Relaxed structures: amorphous Ga26Zn26Al24Sn24 oxide

A learned potential made each cell by melting and quenching, and DFT then relaxed it at 0 K.

A cell of the glass, with its volume free (Al9Ga11O59Sn9Zn11), relaxed in r2SCAN+rVV10:
99
Lattice="10.5633 0 0 0 10.5633 0 0 0 10.5633" pbc="T T T"
O 4.623 7.894 0.019
Zn 0.71 1.162 0.215
Al 0.103 5.338 0.22
O 9.655 6.839 0.195
O 4.823 0.188 0.305
O 1.619 6.341 0.408
Sn 0.616 8.144 0.423
Zn 8.455 9.636 0.494
Al 3.78 9.32 0.605
Sn 8.519 2.649 0.714
O 6.228 6.056 0.72
O 10.424 10.009 0.848
Ga 3.008 5.428 0.999
Zn 8.134 5.962 0.99
O 7.818 0.824 1.125
Zn 5.86 4.063 1.124
O 10.309 2.286 1.537
O 6.874 8.874 1.496
Ga 3.387 2.19 1.603
Ga 6.21 0.134 1.651
Ga 5.347 7.511 1.82
O 7.728 4.097 1.968
O 0.075 4.89 1.992
O 2.539 3.958 2.113
O 5.025 2.674 2.188
O 3.938 6.232 2.328
O 4.134 9.026 2.261
Al 0.806 3.302 2.497
O 0.472 7.968 2.478
O 2.038 1.464 2.582
Zn 10.531 9.918 2.824
O 8.384 6.545 2.907
Ga 10.431 6.373 3.258
Zn 7.66 8.301 3.301
O 5.835 0.386 3.408
Sn 3.499 4.894 3.841
O 5.803 7.821 3.767
O 8.808 9.626 3.798
Sn 7.767 4.843 3.931
O 5.632 4.99 3.895
Zn 5.883 2.288 4.031
Ga 4.72 9.573 3.985
O 0.856 3.102 4.247
O 1.62 5.815 4.195
O 7.743 2.945 4.406
O 0.347 0.348 4.469
Sn 2.04 1.382 4.586
O 3.02 10.127 4.557
O 9.631 5.278 4.651
O 3.442 3.158 4.838
Al 5.525 6.501 4.909
O 3.8 6.393 5.281
O 0.213 7.817 5.386
Ga 0.519 4.49 5.458
Al 2.004 7.089 5.525
Sn 9.679 9.754 5.559
O 7.002 6.026 5.721
O 5.161 9.611 5.844
Zn 8.741 2.431 5.911
O 5.596 2.136 5.973
Zn 6.475 0.43 6.299
O 8.464 0.592 6.436
Al 3.446 9.96 6.365
O 2.857 1.188 6.464
Al 3.986 2.591 6.548
O 2.541 8.41 6.59
O 10.474 3.216 6.683
O 1.22 5.867 6.703
O 8.383 8.366 6.715
O 0.1 9.7 7.311
Al 7.36 5.973 7.426
Sn 10.176 7.55 7.361
O 3.158 3.842 7.549
O 7.98 3.235 7.597
O 9.102 5.82 7.786
Ga 2.229 5.311 8.142
O 6.091 4.956 8.245
Al 7.44 8.877 8.166
O 3.675 9.905 8.219
Zn 9.482 0.301 8.342
O 6.531 10.364 8.253
O 4.833 2.113 8.41
Sn 9.742 3.765 8.441
O 6.607 7.344 8.38
Ga 6.414 3.136 8.517
O 3.431 6.667 8.529
Ga 2.574 8.402 8.512
O 0.87 7.641 8.883
Ga 4.982 0.35 9.006
Zn 3.277 3.042 9.3
O 0.928 4.547 9.285
O 8.758 9.221 9.252
O 9.784 1.865 9.442
Sn 5.196 6.313 9.478
O 6.753 2.919 10.295
O 9.167 4.364 10.297
O 4.128 4.643 10.322
O 2.25 9.189 10.375
O 2.511 1.907 10.557

A cell of the glass, with its volume free (Al9Ga11O61Sn10Zn11), relaxed in r2SCAN+rVV10:
102
Lattice="10.5999 0 0 0 10.5999 0 0 0 10.5999" pbc="T T T"
Al 1.069 3.596 0.403
Zn 5.132 8.767 0.388
O 5.512 2.813 0.638
Ga 10.557 8.985 0.557
O 6.204 10.269 0.824
O 2.696 3.338 0.935
Al 4.241 4.124 0.919
O 1.35 10.23 0.862
O 7.219 5.09 0.983
O 4.367 6.028 1.026
Al 9 5.212 1.116
Sn 4.922 1.099 1.411
Zn 2.454 6.759 1.391
O 8.356 1.333 1.533
O 10.313 4.04 1.477
O 9.014 8.589 1.606
Ga 7.894 10.065 1.601
O 0.925 7.93 1.818
O 3.782 8.468 1.82
Al 5.937 5.916 2.04
Ga 2.351 9.624 2.27
O 3.281 0.707 2.462
O 5.04 4.458 2.653
O 1.912 5.401 2.671
O 9.333 5.984 2.678
O 5.978 1.64 3.012
Al 7.746 1.961 3.104
O 6.024 7.382 3.054
Sn 10.056 7.784 3.237
O 7.719 10.098 3.44
Sn 0.238 4.758 3.495
Al 4.219 8.087 3.592
Zn 2.583 1.909 3.829
O 7.41 3.592 3.809
Zn 3.398 4.987 3.823
O 2.526 8.867 3.937
O 0.051 9.627 3.913
O 1.001 2.919 3.995
Ga 5.576 3.199 4.147
O 9.07 1.616 4.175
O 5.029 9.457 4.407
O 3.896 6.658 4.539
O 3.761 3.24 4.58
O 0.343 6.648 4.744
O 8.692 7.975 4.742
Sn 6.839 8.695 4.655
Ga 9.199 10.485 4.77
O 9.695 4.211 5.045
Ga 10.339 2.439 5.315
Al 7.9 4.171 5.44
Zn 4.532 0.373 5.463
O 2.629 0.661 5.483
Sn 1.473 9.591 5.479
O 5.752 1.823 5.621
O 5.926 4.44 5.864
O 0.052 0.628 5.971
O 7.799 10.172 6.007
O 8.054 5.788 6.164
Zn 3.077 6.702 6.255
Sn 9.611 6.997 6.34
O 6.211 7.829 6.337
Zn 4.136 3.588 6.544
O 8.184 2.835 6.597
O 2.619 4.871 6.621
O 10.595 8.778 6.675
Ga 6.266 6.008 6.84
O 2.732 8.575 6.806
Sn 7.057 1.181 7.005
Zn 1.753 1.415 7.162
O 0.42 2.923 7.165
Zn 4.857 8.705 7.446
O 5.255 0.04 7.555
O 4.588 6.459 7.629
Ga 1.239 4.493 7.678
O 0.191 6.082 7.699
O 3.363 2.286 7.815
Zn 9.349 2.856 8.126
O 8.585 7.993 8.095
O 8.73 0.845 8.245
Sn 9.777 9.71 8.298
O 1.284 0.002 8.554
Al 4.568 1.328 8.618
O 6.133 2.198 8.62
O 7.127 5.353 8.562
Zn 2.197 8.708 8.735
O 4.058 8.557 9.333
Ga 7.854 6.876 9.409
O 0.885 4.571 9.541
Al 0.469 6.386 9.469
O 0.344 8.267 9.455
Sn 4.33 6.492 9.582
O 4.683 4.503 9.714
Sn 6.618 3.805 9.789
O 8.564 3.156 9.885
O 2.258 6.679 9.95
Ga 1.899 0.801 10.162
O 3.789 0.823 10.173
O 6.26 7.35 10.221
O 9.427 6.242 10.324
O 9.372 10.253 10.314
O 0.506 2.017 10.392
Ga 9.283 1.535 10.547

A cell of the glass, with its volume free (Al10Ga10O58Sn9Zn10), relaxed in r2SCAN+rVV10:
97
Lattice="10.3906 0 0 0 10.3906 0 0 0 10.3906" pbc="T T T"
O 4.348 8.535 0.25
O 7.639 1.06 0.314
Zn 0.283 4.585 0.31
Ga 8.192 6.516 0.314
Al 6.226 2.361 0.424
O 9.999 6.452 0.54
Zn 4.843 6.657 0.51
O 5.072 1.043 0.731
O 2.316 1.912 0.718
Ga 1.553 0.1 0.799
O 10.207 0.835 0.773
O 6.622 6.001 1.015
O 4.922 3.579 1.23
Al 4.655 9.853 1.299
Ga 9.02 2.237 1.35
Sn 7.686 9.738 1.368
O 7.315 3.146 1.735
O 1.273 8.944 1.911
O 10.326 3.42 1.997
Sn 3.795 2.121 2.069
Ga 0.193 7.433 2.053
O 3.201 0.029 2.185
Ga 6.097 4.729 2.273
O 4.497 6.107 2.329
O 5.933 9.151 2.286
O 8.953 8.536 2.389
Zn 2.891 5.134 2.664
O 1.108 5.932 2.803
O 8.292 0.678 2.893
O 8.675 5.899 2.965
O 2.643 3.211 3.283
O 5.235 1.664 3.446
Zn 4.716 7.755 3.381
Zn 7.104 2.191 3.534
Al 2.237 9.545 3.462
Sn 9.909 4.459 3.576
O 2.746 7.924 3.942
O 6.174 4.594 4.133
Sn 9.248 9.715 4.095
O 0.773 10.365 4.127
Al 8.599 7.036 4.291
O 8.558 3.206 4.43
O 10.278 7.694 4.402
O 3.216 5.343 4.683
Ga 1.568 6.594 4.739
O 7.758 8.502 4.835
O 3.362 10.223 4.809
Al 4.708 0.929 4.939
O 0.703 4.832 5.15
Sn 2.511 3.582 5.309
Zn 4.986 5.689 5.263
O 5.098 7.636 5.318
O 6.16 0.212 5.613
Ga 7.409 4.153 5.613
O 8.276 5.935 5.598
O 9.164 0.451 5.796
O 1.032 2.368 5.83
Ga 0.68 0.608 5.89
O 4.025 2.29 5.864
Zn 3.207 8.569 6
O 6.676 2.49 6.383
Sn 6.313 8.782 6.397
O 2.119 6.999 6.503
Al 7.696 1.032 6.753
O 5.835 4.889 6.858
O 1.531 9.838 7.009
Zn 0.079 3.322 7.233
O 8.617 4.093 7.162
O 3.105 4.2 7.273
Sn 9.062 6.074 7.444
Sn 5.029 3.122 7.474
O 7.221 7.489 7.678
O 4.253 9.137 7.667
O 7.325 9.974 7.73
O 9.759 7.87 7.816
Zn 3.043 0.431 7.958
O 0.381 5.147 7.991
O 8.613 1.848 8.067
Sn 2.28 5.804 8.195
Zn 6.048 6.108 8.384
Al 0.824 8.896 8.412
O 0.993 2.066 8.535
Al 8.392 8.847 8.573
O 3.881 1.999 8.665
Al 8.075 3.492 8.767
O 4.241 6.543 8.964
O 1.884 7.574 9.048
O 9.836 9.863 8.989
O 7.936 5.478 9.111
Al 3.502 8.369 9.138
O 6.358 3.155 9.18
Ga 9.86 1.292 9.33
Ga 2.39 2.813 9.496
O 2.208 9.868 9.529
O 2.134 4.593 9.947
O 9.291 3.238 10.05
O 7.831 8.365 10.232
